Relaxed point defects in FeCo2B (Pnma)

Each is one defect in a periodic cell, named by the atoms that it adds and removes. Nearby atoms may have rearranged, and its site needn't be the most stable one. Unless it was free, the lattice is the bulk crystal's, which may come from another functional.

One interstitial Ne atom (B16Co32Fe16Ne, net moment 89.4 μB), relaxed in r2SCAN with the lattice free:
65
Lattice="0.0547 -0.0453 -8.9331 -5.3383 6.4843 -4.4012 0.0743 12.9847 -8.8669" pbc="T T T"
B -4.604 17.838 -20.272
Co -4.307 15.866 -19.352
B -3.217 14.631 -18.146
Fe -5.144 14.565 -17.195
Co -3.601 12.575 -17.083
Co -3.487 16.548 -17.148
Fe -2.426 14.534 -16.159
Co -1.065 12.569 -16.128
B -4.634 17.837 -15.974
B -4.678 11.3 -15.876
Co -4.091 15.837 -14.987
Co -4.343 9.33 -14.853
Fe -2.754 11.325 -14.943
Co -4.314 13.329 -14.87
Co -1.648 9.347 -14.075
Co -1.654 13.313 -13.959
Fe -0.034 11.326 -13.883
B -3.177 8.057 -13.683
B -3.178 14.604 -13.654
Ne -5.026 19.099 -13.496
B -2 11.391 -12.942
Fe -5.17 14.68 -12.812
Fe -5.13 8.249 -12.676
Co -3.523 10.067 -12.649
Co -3.591 12.655 -12.634
Co -3.542 16.587 -12.632
Co -3.255 6.102 -12.494
Co -0.834 6.099 -11.84
Co -0.9 10.029 -11.836
Co -0.878 12.617 -11.742
Fe -2.466 8.114 -11.647
Fe -2.485 14.607 -11.627
B -4.699 11.339 -11.476
B -0.499 8.238 -10.682
Fe -2.704 4.797 -10.582
Fe -2.774 11.369 -10.57
Co -4.43 6.774 -10.493
Co -4.377 9.365 -10.402
Co -4.371 13.35 -10.403
Fe -0.279 10.749 -9.694
Co -1.635 2.849 -9.601
Co -1.623 6.802 -9.626
Co -1.935 9.303 -9.562
Co -1.893 13.364 -9.576
Fe -0.046 4.836 -9.467
B -3.317 7.943 -9.297
B -1.996 4.846 -8.571
B -2.075 11.368 -8.548
Co -3.547 6.087 -8.329
Fe -5.224 8.082 -8.316
Co -3.658 10.089 -8.16
Co -0.94 3.584 -7.354
Co -0.884 6.169 -7.403
Co -0.906 10.155 -7.366
Fe -2.459 8.165 -7.326
B -0.557 8.147 -6.362
B -0.601 1.585 -6.292
Co -4.113 6.96 -6.304
Fe -2.707 4.881 -6.196
Co -1.652 6.853 -5.167
Co -1.696 2.898 -5.141
Fe -0.073 4.872 -5.033
B -1.999 4.816 -4.165
Co -0.933 3.569 -2.898
B -0.585 1.524 -1.842
